Relaxed surfaces of Hg2PAs2Sb (P21)

Miller indices refer to the conventional cell with roughly a = 5.9 Å, b = 5.5 Å, c = 10.3 Å, beta = 90.3°. A slab's termination, or an adsorbate's site, needn't be the most stable one. Unless it was free, the lattice is the bulk crystal's, which may come from another functional.

A (101) slab (12 As, 12 Hg, 6 P and 6 Sb atoms), relaxed in r2SCAN:
36
Lattice="5.5212 0 0 0 11.9365 0 0 0 29.3037" pbc="T T F"
Sb 0.205 3.977 7.915
As 2.292 5.632 8.169
Hg 1.497 1.643 8.323
As 3.322 9.966 8.312
Hg 1.393 7.996 8.801
P 2.331 11.619 9.527
P 4.979 9.283 9.864
As 4.957 3.489 10.405
Sb 3.152 5.415 10.624
Hg 4.199 0.987 10.745
As 0.533 11.018 10.94
Hg 4.257 7.921 11.844
Hg 1.406 3.898 12.164
Sb 0.54 6.527 13.399
As 3.223 0.806 13.465
As 2.254 8.527 13.538
Hg 1.194 10.904 13.824
P 2.151 2.695 14.263
P 4.912 0.281 15.041
Hg 3.954 4.009 15.48
As 0.462 2.17 15.839
As 5.014 6.386 15.765
Sb 3.301 8.386 15.904
Hg 4.166 11.015 17.14
Hg 1.496 6.992 17.46
As 3.294 3.894 18.364
Hg 1.438 1.99 18.558
Sb 0.391 9.498 18.68
As 2.196 11.424 18.898
P 2.219 5.63 19.44
P 5.091 3.294 19.776
Hg 4.153 6.917 20.503
Hg 4.258 1.334 20.981
As 0.561 4.947 20.992
As 5.053 9.281 21.134
Sb 2.965 10.936 21.389

A (10-1) slab (12 As, 12 Hg, 6 P and 6 Sb atoms), relaxed in r2SCAN:
36
Lattice="5.5212 0 0 0 11.9283 0 0 0 29.7698" pbc="T T F"
Sb 0.647 5.126 8.032
Hg 4.029 1.066 8.576
As 2.938 10.702 8.6
P 4.965 9.545 8.82
Hg 4.415 7.116 8.902
As 5.251 3.116 9.42
As 2.233 5.97 10.01
P 2.045 11.17 10.728
Hg 1.649 1.745 10.817
As 0.31 9.595 10.965
Sb 3.368 3.904 11.118
Hg 1.257 7.112 12.211
Hg 3.891 10.77 12.409
Sb 0.47 2.175 13.482
As 3.205 8.225 13.746
Hg 4.183 4.24 13.994
P 4.931 6.627 13.963
As 4.97 0.009 14.494
As 2.209 3.009 15.276
P 2.17 8.319 15.807
Hg 1.423 10.706 15.776
As 0.444 6.722 16.024
Sb 3.231 0.843 16.288
Hg 1.13 4.177 17.361
Hg 4.017 7.834 17.559
Sb 0.608 11.042 18.652
As 3.071 5.351 18.805
Hg 4.41 1.273 18.953
P 4.806 3.776 19.042
As 4.994 8.976 19.76
As 2.491 11.831 20.35
P 2.204 5.401 20.95
Hg 1.655 7.83 20.867
Hg 1.269 1.952 21.194
As 0.177 4.245 21.17
Sb 3.408 9.821 21.738

A (111) slab (12 As, 12 Hg, 6 P and 6 Sb atoms), relaxed in r2SCAN with the first 12 atoms held:
36
Lattice="8.1216 0 0 3.7473 11.1061 0 0 0 23.8302" pbc="T T F"
Hg 8.087 8.587 10.91
Sb 6.405 6.386 11.026
Sb 2.262 6.658 11.051
Hg 4.059 10.214 11.314
P 6.069 2.098 11.426
Hg 3.566 2.419 11.81
As 4.393 7.723 12.08
As 1.923 4.395 12.358
Hg 7.413 3.949 12.462
As 2.72 0.099 12.921
As 6.622 0.381 12.873
P 8.477 10.062 12.904
Sb 10.183 8.013 6.759
Sb 6.387 7.88 6.97
P 1.791 3.514 7.59
Hg 4.201 9.512 7.714
Hg 7.672 4.285 8.237
As 8.332 9.008 8.315
Hg 2.686 5.757 8.365
Hg 4.117 0.429 8.481
As 5.651 5.865 8.541
P 0.36 0.473 9.181
As 6.544 1.72 9.152
As 2.193 1.997 9.26
Hg 4.417 6.776 14.686
Sb 2.564 4.759 14.898
Sb 6.798 5.137 14.934
Hg 8.631 8.525 14.895
P 2.612 0.709 15.187
Hg 8.444 1.65 15.756
Hg 4.636 2.009 15.765
As 11 10.208 15.771
P 4.593 8.947 15.985
As 8.861 6.25 16.079
As 6.634 9.902 16.427
As 6.649 3.215 16.718
